Relaxed surfaces of MnFe2O4 (Cmcm)

Miller indices refer to the conventional cell with roughly a = 3.0 Å, b = 9.8 Å, c = 9.9 Å. A slab's termination, or an adsorbate's site, needn't be the most stable one. Unless it was free, the lattice is the bulk crystal's, which may come from another functional.

A (001) slab (8 Fe, 4 Mn and 16 O atoms), relaxed in r2SCAN+U with the first 14 atoms held:
28
Lattice="2.9221 0 0 1.4611 4.869 0 0 0 32.7782" pbc="T T F"
O 2.922 0.368 12.106
Mn 2.922 3.715 12.106
O 1.461 2.618 13.47
Fe 2.922 1.274 13.844
O 1.461 0 14.589
Fe 1.461 3.595 15.333
O 2.922 2.251 15.707
Mn 1.461 1.154 17.071
O 1.461 4.501 17.071
O 2.922 2.251 18.436
Fe 1.461 3.595 18.81
O 1.461 0 19.554
Fe 2.922 1.274 20.298
O 1.461 2.618 20.672
O 1.461 4.686 7.131
Mn 1.461 0.94 7.582
O 2.922 2.092 8.217
Fe 1.461 3.598 8.839
O 1.461 0.115 9.638
Fe 2.922 1.28 10.393
O 1.461 2.648 10.685
Mn 2.922 3.743 21.981
O 2.922 0.385 22.051
O 1.461 2.612 23.331
Fe 2.922 1.281 23.852
O 1.461 0.027 24.556
Fe 1.461 3.526 25.083
O 2.922 2.42 25.576

A (001) slab (16 Fe, 8 Mn and 32 O atoms), relaxed in r2SCAN+U:
56
Lattice="2.9221 0 0 0 9.738 0 0 0 34.1427" pbc="T T F"
O 1.461 4.812 7.22
Mn 0 5.963 7.604
O 1.461 7.212 8.055
O 0 2.354 8.506
Fe 1.461 3.521 8.77
Fe 0 8.544 8.953
O 1.461 0.031 9.586
O 0 4.98 9.57
Fe 0 1.309 10.228
Fe 1.461 6.081 10.507
O 1.461 2.653 10.732
O 0 7.415 10.715
O 0 0.374 12.064
Mn 0 3.622 12.106
Mn 1.461 8.612 12.084
O 1.461 5.157 12.152
O 1.461 2.584 13.48
O 0 7.452 13.455
Fe 0 1.231 13.807
Fe 1.461 6.123 13.884
O 0 4.845 14.616
O 1.461 9.699 14.564
Fe 1.461 3.552 15.34
Fe 0 8.444 15.324
O 0 2.213 15.709
O 1.461 7.098 15.705
Mn 1.461 1.122 17.063
O 1.461 4.469 17.082
Mn 0 5.991 17.08
O 0 9.338 17.061
O 0 2.229 18.438
O 1.461 7.082 18.434
Fe 1.461 3.575 18.819
Fe 0 8.421 18.803
O 1.461 9.714 19.526
O 0 4.83 19.579
Fe 0 1.254 20.259
Fe 1.461 6.1 20.335
O 1.461 2.583 20.688
O 0 7.453 20.663
O 0 0.288 21.991
Mn 1.461 8.491 22.036
Mn 0 3.743 22.059
O 1.461 5.243 22.079
O 1.461 2.546 23.427
O 0 7.522 23.41
Fe 0 1.212 23.635
Fe 1.461 6.178 23.914
O 1.461 0.111 24.572
O 0 4.9 24.557
Fe 1.461 3.675 25.19
Fe 0 8.39 25.372
O 1.461 7.223 25.636
O 0 2.343 26.088
Mn 1.461 1.094 26.538
O 0 9.681 26.922

A (130) slab (20 Fe, 10 Mn and 40 O atoms), relaxed in r2SCAN+U:
70
Lattice="6.5513 0 0 0 9.9313 0 0 0 24.6459" pbc="T T F"
O 0.198 2.483 7.133
Mn 4.66 2.483 7.354
O 2.914 1.069 7.576
O 2.914 3.897 7.576
Fe 0.949 0.819 7.812
Fe 0.949 4.147 7.812
O 5.539 0.094 8.035
O 5.539 4.872 8.035
Fe 3.683 5.581 8.231
Fe 3.683 9.316 8.231
O 1.617 6.022 8.365
O 4.409 7.449 8.448
O 1.617 8.875 8.365
Mn 0.011 7.449 8.554
Mn 2.728 2.483 9.447
O 4.818 2.483 9.421
O 0.972 1.149 9.769
O 0.972 3.817 9.769
Fe 5.548 0.74 9.93
Fe 5.548 4.226 9.93
O 3.619 5.026 10.154
O 3.619 9.871 10.154
Fe 1.671 5.721 10.347
Fe 1.671 9.176 10.347
O 6.263 6.095 10.559
O 6.263 8.802 10.559
Mn 4.521 7.449 10.758
O 2.413 7.449 10.904
O 2.888 2.483 11.532
Mn 0.757 2.483 11.636
O 5.563 1.11 11.919
O 5.563 3.856 11.919
Fe 3.587 0.74 12.105
Fe 3.587 4.226 12.105
O 1.664 0 12.323
O 1.664 4.966 12.323
Fe 6.292 5.705 12.541
Fe 6.292 9.192 12.541
O 4.316 6.076 12.725
O 4.316 8.821 12.725
Mn 2.569 7.449 13.011
O 0.439 7.449 13.114
O 0.914 2.483 13.742
Mn 5.357 2.483 13.891
O 3.616 1.129 14.086
O 3.616 3.836 14.086
Fe 1.656 0.756 14.3
Fe 1.656 4.21 14.3
O 6.26 0.06 14.491
O 6.26 4.906 14.491
Fe 4.331 5.706 14.716
Fe 4.331 9.191 14.716
O 2.356 6.114 14.877
O 2.356 8.783 14.877
Mn 0.6 7.449 15.199
O 5.06 7.449 15.225
Mn 3.316 2.483 16.094
O 5.469 2.483 16.198
O 1.71 1.056 16.281
O 1.71 3.909 16.281
Fe 6.195 0.615 16.415
Fe 6.195 4.35 16.415
O 4.339 5.06 16.61
O 4.339 9.837 16.61
Fe 2.379 5.785 16.834
Fe 2.379 9.112 16.834
O 0.414 6.035 17.07
O 0.414 8.862 17.07
Mn 5.219 7.449 17.292
O 3.129 7.449 17.512

A (131) slab (20 Fe, 10 Mn and 40 O atoms), relaxed in r2SCAN+U with the first 27 atoms held:
70
Lattice="6.5513 0 0 1.9551 10.166 0 0 0 24.7664" pbc="T T F"
O 3.619 4.155 10.612
Fe 1.694 4.832 10.999
O 6.269 5.158 11.261
Mn 0.806 1.431 11.449
O 2.915 1.445 11.383
O 5.564 0.022 11.501
Fe 5.543 9.783 11.604
Fe 1.694 8.229 11.742
O 3.619 9.006 11.673
O 6.269 7.824 11.845
Mn 4.477 6.416 11.897
O 2.367 6.401 11.963
O 5.564 2.688 12.084
Fe 3.588 3.014 12.347
O 1.664 3.691 12.734
Fe 6.29 4.368 13.121
O 4.314 4.694 13.383
O 0.96 0.981 13.505
Mn 5.402 0.967 13.57
O 5.564 9.724 13.623
Fe 3.588 9.319 13.726
O 1.664 8.542 13.795
Fe 6.29 7.765 13.863
Mn 2.521 5.952 14.019
O 4.314 7.36 13.966
O 6.964 5.937 14.084
O 3.609 2.224 14.206
O 6.758 2.436 7.094
O 2.935 0.919 7.217
Mn 4.685 2.242 7.285
Fe 0.996 0.704 7.449
O 6.399 7.6 7.485
O 7.572 10.09 7.481
Mn 1.742 8.032 7.566
O 3.576 8.813 7.566
Fe 5.565 9.265 7.56
O 2.946 3.623 7.851
Fe 0.985 3.863 8.13
O 5.59 4.605 8.568
Fe 3.674 5.118 8.878
O 1.676 5.566 9.052
O 4.868 1.917 9.325
Mn 6.368 6.607 9.337
O 0.994 0.535 9.408
Mn 2.782 1.893 9.364
Fe 5.551 0.102 9.51
Fe 3.66 8.646 9.625
O 5.543 9.502 9.551
O 4.311 6.822 9.706
O 1.699 8.327 9.711
O 0.994 3.134 9.976
Fe 5.573 3.493 10.242
Fe 1.69 2.508 14.445
O 6.273 3.212 14.858
Fe 4.395 4.041 15.296
O 2.415 4.288 15.475
Mn 3.426 0.279 15.748
O 3.611 9.201 15.724
O 6.241 8.198 15.846
Fe 8.153 8.778 15.806
Fe 4.293 7.315 15.936
O 5.538 0.504 15.957
O 1.765 1.651 16.214
Mn 7.137 5.515 16.222
O 5.072 5.608 16.216
O 2.31 6.986 16.158
Fe 6.172 2.272 16.602
O 4.33 2.889 16.959
Fe 2.437 3.18 17.102
O 7.241 3.634 17.534

A (023) slab (32 Fe, 16 Mn and 64 O atoms), relaxed in r2SCAN+U:
112
Lattice="5.8443 0 0 1.4611 17.6635 0 0 0 25.2305" pbc="T T F"
O 5.903 3.787 7.475
O 4.409 6.52 7.529
O 1.451 6.596 7.522
O 3.002 9.345 7.671
O 5.707 9.402 7.663
Mn 4.324 10.624 7.841
O 2.874 12.103 7.925
O 5.624 12.141 7.916
Fe 2.949 7.535 8.294
Fe 5.822 7.607 8.275
O 2.722 14.832 8.287
O 5.704 14.829 8.289
Mn 5.92 1.879 8.411
Fe 4.524 4.779 8.375
Fe 1.386 4.851 8.356
Fe 1.32 13.385 8.426
Mn 1.441 10.439 8.484
Fe 4.236 13.442 8.482
O 1.673 0.207 8.59
O 4.477 0.254 8.641
Fe 4.396 16.299 8.572
Fe 1.459 16.378 8.623
Mn 3.017 1.511 9.022
O 1.66 2.802 9.385
O 4.31 2.857 9.393
O 2.936 5.41 9.419
O 5.871 5.522 9.589
O 1.436 8.133 9.774
O 4.357 7.965 9.865
O 2.875 10.603 10.247
O 5.863 10.603 10.25
O 1.378 13.242 10.349
O 4.302 13.255 10.398
O 1.53 16.197 10.71
O 4.46 16.192 10.717
Mn 4.329 5.896 11.007
Fe 2.895 8.738 11.058
Fe 5.829 8.729 11.066
O 2.976 1.197 11.202
Mn 1.428 5.654 11.208
Fe 4.367 11.442 11.229
O 5.894 1.222 11.255
Fe 1.443 11.467 11.302
Mn 2.85 14.438 11.307
Mn 5.775 14.442 11.311
Fe 2.98 17.392 11.301
Fe 5.925 17.408 11.307
Fe 1.468 2.69 11.356
Fe 4.408 2.752 11.373
O 2.914 4.012 11.802
O 5.871 4.006 11.77
O 2.861 6.945 12.04
O 5.814 6.949 12.056
O 4.373 9.563 12.22
O 1.454 9.552 12.263
O 2.923 12.079 12.615
O 5.84 12.081 12.618
O 1.465 14.607 12.971
O 4.391 14.597 13.014
O 2.951 17.209 13.179
O 5.905 17.213 13.195
O 4.393 2.482 13.435
O 1.438 2.488 13.468
Fe 2.9 3.742 13.863
Fe 5.84 3.805 13.88
Fe 2.842 6.75 13.928
Fe 5.787 6.766 13.934
Mn 2.988 9.717 13.921
Mn 5.913 9.721 13.925
Fe 1.476 12.692 13.93
Mn 5.876 0.84 14.029
O 1.412 5.272 13.981
O 4.331 5.297 14.034
Fe 4.397 12.717 14.003
Mn 2.975 0.6 14.227
Fe 2.935 15.43 14.167
Fe 5.869 15.42 14.177
O 1.393 7.963 14.524
O 4.307 7.967 14.517
O 4.461 10.904 14.834
O 1.54 10.917 14.883
O 2.9 13.556 14.983
O 5.889 13.555 14.987
O 4.408 16.193 15.37
O 1.485 16.025 15.461
O 1.434 0.971 15.648
O 4.369 1.083 15.817
O 2.997 3.637 15.844
O 5.646 3.693 15.852
Mn 4.289 4.984 16.212
O 2.829 6.242 16.592
O 5.631 6.29 16.643
Fe 1.463 7.781 16.609
Fe 4.369 7.861 16.661
Mn 1.482 13.719 16.748
Mn 1.386 4.615 16.827
Fe 4.528 10.717 16.75
Fe 1.6 10.774 16.806
Fe 5.919 1.642 16.881
Fe 2.782 1.713 16.862
O 3.06 9.33 16.945
O 6.042 9.327 16.946
Fe 5.817 16.622 16.941
Fe 2.945 16.551 16.959
O 3.14 12.018 17.317
O 5.89 12.055 17.308
Mn 4.442 13.533 17.393
O 3.06 14.755 17.572
O 5.764 14.812 17.563
O 1.471 17.56 17.714
O 4.357 17.636 17.708
O 1.402 2.705 17.762

A (110) slab (16 Fe, 8 Mn and 32 O atoms), relaxed in r2SCAN+U with the first 18 atoms held:
56
Lattice="5.0835 0 0 0 9.9313 0 0 0 25.2636" pbc="T T F"
Mn 2.718 2.483 10.901
O 3.824 0 11.232
O 3.824 4.966 11.232
Mn 4.929 7.449 11.564
O 1.248 1.118 11.985
O 1.248 3.847 11.985
Fe 2.183 5.71 12.266
Fe 2.183 9.187 12.266
O 3.051 7.449 12.526
O 3.757 2.483 12.738
Fe 4.624 0.744 12.998
Fe 4.624 4.221 12.998
O 0.476 6.084 13.279
O 0.476 8.813 13.279
Mn 1.878 2.483 13.699
O 2.984 0 14.031
O 2.984 4.966 14.031
Mn 4.089 7.449 14.363
O 0.444 2.483 7.028
Fe 1.016 0.727 7.599
Fe 1.016 4.239 7.599
O 1.826 5.928 7.667
O 1.826 8.969 7.667
Mn 3.714 2.483 8.257
O 4.512 0.249 8.502
O 4.512 4.717 8.502
Mn 0.702 7.449 8.619
O 2.075 1.187 9.163
O 2.075 3.779 9.163
Fe 2.971 5.706 9.227
Fe 2.971 9.191 9.227
O 3.899 7.449 9.443
O 4.635 2.483 10.059
Fe 0.342 0.696 10.292
Fe 0.342 4.269 10.292
O 1.326 6.072 10.46
O 1.326 8.825 10.46
O 0.398 1.107 14.804
O 0.398 3.859 14.804
Fe 1.382 5.662 14.972
Fe 1.382 9.235 14.972
O 2.173 7.449 15.205
O 2.909 2.483 15.821
Fe 3.838 0.741 16.037
Fe 3.838 4.225 16.037
O 4.733 6.152 16.101
O 4.733 8.745 16.101
Mn 1.022 2.483 16.645
O 2.296 5.214 16.761
O 2.296 9.683 16.761
Mn 3.094 7.449 17.006
O 4.982 0.962 17.597
O 4.982 4.004 17.597
Fe 0.709 5.692 17.665
Fe 0.709 9.205 17.665
O 1.281 7.449 18.236
